Relaxed crystal structures

SrTi3Au5 (C2/m), relaxed in r2SCAN:
{"group": "C2/m", "cell": {"a": 9.855, "b": 5.523, "c": 12.827, "beta": 99.19}, "sites": [["Sr", "4i", 0.7945, 0, 0.1968], ["Ti", "4g", 0, 0.2409, 0], ["Ti", "8j", 0.0858, 0.2681, 0.3913], ["Au", "4i", 0.2598, 0, 0.0409], ["Au", "4i", 0.1048, 0, 0.2064], ["Au", "4i", 0.4862, 0, 0.1994], ["Au", "4i", 0.8499, 0, 0.4357], ["Au", "4i", 0.3323, 0, 0.3908]]}

SrTi3Au5 (P21/m), relaxed in r2SCAN:
{"group": "P2_1/m", "cell": {"a": 4.794, "b": 4.573, "c": 16.517, "beta": 89.82}, "sites": [["Ti", "2e", 0.3129, 0.25, -0.0006], ["Au", "2e", 0.8182, 0.25, 0.0906], ["Au", "2e", 0.1809, 0.75, 0.0913], ["Ti", "2e", 0.3049, 0.25, 0.182], ["Ti", "2e", 0.6981, 0.75, 0.1867], ["Au", "2e", 0.7998, 0.25, 0.2762], ["Au", "2e", 0.2074, 0.75, 0.2767], ["Sr", "2e", 0.2639, 0.25, 0.4196], ["Au", "2e", 0.7313, 0.75, 0.3831]]}

SrTi3Au5 (Pmma), relaxed in r2SCAN:
{"group": "Pmma", "cell": {"a": 4.268, "b": 3.92, "c": 84.913}, "sites": [["Sr", "2e", 0.25, 0, 0.0263], ["Sr", "2e", 0.75, 0, 0.0789], ["Sr", "2e", 0.25, 0, 0.1315], ["Sr", "2e", 0.75, 0, 0.1837], ["Au", "2f", 0.75, 0.5, 0.0101], ["Au", "2f", 0.75, 0.5, 0.0425], ["Au", "2f", 0.25, 0.5, 0.0627], ["Au", "2f", 0.25, 0.5, 0.0951], ["Au", "2f", 0.75, 0.5, 0.1152], ["Au", "2f", 0.75, 0.5, 0.1477], ["Au", "2f", 0.25, 0.5, 0.1678], ["Au", "2f", 0.25, 0.5, 0.2003], ["Ti", "2e", 0.25, 0, 0.2235], ["Au", "2f", 0.75, 0.5, 0.223], ["Ti", "2e", 0.75, 0, 0.2467], ["Au", "2f", 0.25, 0.5, 0.2473], ["Ti", "2e", 0.25, 0, 0.2713], ["Au", "2f", 0.75, 0.5, 0.271], ["Ti", "2e", 0.75, 0, 0.2951], ["Au", "2f", 0.25, 0.5, 0.2952], ["Ti", "2e", 0.25, 0, 0.3193], ["Au", "2f", 0.75, 0.5, 0.3193], ["Ti", "2e", 0.75, 0, 0.3434], ["Au", "2f", 0.25, 0.5, 0.3434], ["Ti", "2e", 0.25, 0, 0.3675], ["Au", "2f", 0.75, 0.5, 0.3675], ["Ti", "2e", 0.75, 0, 0.3916], ["Au", "2f", 0.25, 0.5, 0.3916], ["Ti", "2e", 0.25, 0, 0.4157], ["Au", "2f", 0.75, 0.5, 0.4157], ["Ti", "2e", 0.75, 0, 0.4398], ["Au", "2f", 0.25, 0.5, 0.4398], ["Ti", "2e", 0.25, 0, 0.4639], ["Au", "2f", 0.75, 0.5, 0.4638], ["Ti", "2e", 0.75, 0, 0.4879], ["Au", "2f", 0.25, 0.5, 0.488]]}

SrTi3Au5 (P21/m), relaxed in r2SCAN:
{"group": "P2_1/m", "cell": {"a": 4.841, "b": 4.603, "c": 64.825, "beta": 89.93}, "sites": [["Au", "2e", 0.8217, 0.25, 0], ["Ti", "2e", 0.3166, 0.25, 0.0232], ["Ti", "2e", 0.6829, 0.75, 0.0232], ["Au", "2e", 0.8213, 0.25, 0.0464], ["Au", "2e", 0.1777, 0.75, 0.0464], ["Ti", "2e", 0.316, 0.25, 0.0696], ["Ti", "2e", 0.6822, 0.75, 0.0696], ["Au", "2e", 0.8204, 0.25, 0.0928], ["Au", "2e", 0.1771, 0.75, 0.0929], ["Ti", "2e", 0.3153, 0.25, 0.116], ["Ti", "2e", 0.6815, 0.75, 0.116], ["Au", "2e", 0.8196, 0.25, 0.1392], ["Au", "2e", 0.1766, 0.75, 0.1393], ["Ti", "2e", 0.3145, 0.25, 0.1624], ["Ti", "2e", 0.6813, 0.75, 0.1624], ["Au", "2e", 0.8195, 0.25, 0.1856], ["Au", "2e", 0.176, 0.75, 0.1856], ["Ti", "2e", 0.3132, 0.25, 0.2087], ["Ti", "2e", 0.6819, 0.75, 0.2088], ["Au", "2e", 0.8181, 0.25, 0.2317], ["Au", "2e", 0.1768, 0.75, 0.2317], ["Ti", "2e", 0.306, 0.25, 0.2545], ["Ti", "2e", 0.6946, 0.75, 0.2558], ["Au", "2e", 0.8022, 0.25, 0.2784], ["Au", "2e", 0.2052, 0.75, 0.2784], ["Au", "2e", 0.7316, 0.75, 0.3052], ["Sr", "2e", 0.2698, 0.25, 0.3144], ["Sr", "2e", 0.7533, 0.75, 0.356], ["Au", "2e", 0.2526, 0.25, 0.3636], ["Au", "2e", 0.7516, 0.25, 0.3899], ["Au", "2e", 0.2523, 0.75, 0.39], ["Au", "2e", 0.7517, 0.75, 0.4164], ["Sr", "2e", 0.2514, 0.25, 0.4239], ["Sr", "2e", 0.7508, 0.75, 0.466], ["Au", "2e", 0.2501, 0.25, 0.4735], ["Au", "2e", 0.7494, 0.25, 0.5]]}

SrTi3Au5 (P21/m), relaxed in r2SCAN:
{"group": "P2_1/m", "cell": {"a": 7.674, "b": 4.63, "c": 40.027, "beta": 95.08}, "sites": [["Ti", "2e", 0.9352, 0.25, 0.0173], ["Ti", "2e", 0.2537, 0.25, 0.0648], ["Ti", "2e", 0.5726, 0.25, 0.1124], ["Ti", "2e", 0.8909, 0.25, 0.1594], ["Ti", "2e", 0.2144, 0.25, 0.2075], ["Ti", "2e", 0.5322, 0.25, 0.2565], ["Ti", "2e", 0.3835, 0.75, 0.0304], ["Ti", "2e", 0.7019, 0.75, 0.0779], ["Ti", "2e", 0.0222, 0.75, 0.1253], ["Ti", "2e", 0.337, 0.75, 0.1734], ["Ti", "2e", 0.6529, 0.75, 0.2213], ["Ti", "2e", 0.9607, 0.75, 0.2637], ["Au", "2e", 0.5951, 0.25, 0.0406], ["Au", "2e", 0.9138, 0.25, 0.0881], ["Au", "2e", 0.2342, 0.25, 0.136], ["Au", "2e", 0.5518, 0.25, 0.1837], ["Au", "2e", 0.8638, 0.25, 0.23], ["Au", "2e", 0.1737, 0.25, 0.2753], ["Au", "2e", 0.7228, 0.75, 0.007], ["Au", "2e", 0.0414, 0.75, 0.0546], ["Au", "2e", 0.3609, 0.75, 0.1024], ["Au", "2e", 0.6782, 0.75, 0.1502], ["Au", "2e", 0.9972, 0.75, 0.197], ["Au", "2e", 0.3228, 0.75, 0.2461], ["Au", "2e", 0.6541, 0.75, 0.2956], ["Au", "2e", 0.2131, 0.75, 0.3138], ["Sr", "2e", 0.4309, 0.25, 0.3516], ["Sr", "2e", 0.9258, 0.25, 0.3371], ["Au", "2e", 0.7089, 0.75, 0.3692], ["Au", "2e", 0.1636, 0.75, 0.3794], ["Au", "2e", 0.7532, 0.25, 0.4113], ["Au", "2e", 0.1635, 0.25, 0.4155], ["Sr", "2e", 0.9789, 0.75, 0.4553], ["Sr", "2e", 0.4757, 0.75, 0.4401], ["Au", "2e", 0.2877, 0.25, 0.4823], ["Au", "2e", 0.7061, 0.25, 0.4799]]}

SrTi3Au5 (Imma), relaxed in r2SCAN:
{"group": "Imma", "cell": {"a": 4.547, "b": 4.632, "c": 70.282}, "sites": [["Sr", "4e", 0, 0.25, 0.0286], ["Sr", "4e", 0, 0.25, 0.9129], ["Ti", "4e", 0, 0.25, 0.1723], ["Ti", "4e", 0, 0.25, 0.2619], ["Ti", "4e", 0, 0.25, 0.3519], ["Ti", "4e", 0, 0.25, 0.6723], ["Ti", "4e", 0, 0.25, 0.7618], ["Ti", "4e", 0, 0.25, 0.8511], ["Au", "4e", 0, 0.25, 0.1277], ["Au", "4e", 0, 0.25, 0.2178], ["Au", "4e", 0, 0.25, 0.3075], ["Au", "4e", 0, 0.25, 0.3955], ["Au", "4e", 0, 0.25, 0.4333], ["Au", "4e", 0, 0.25, 0.5095], ["Au", "4e", 0, 0.25, 0.5476], ["Au", "4e", 0, 0.25, 0.6277], ["Au", "4e", 0, 0.25, 0.7178], ["Au", "4e", 0, 0.25, 0.8073]]}
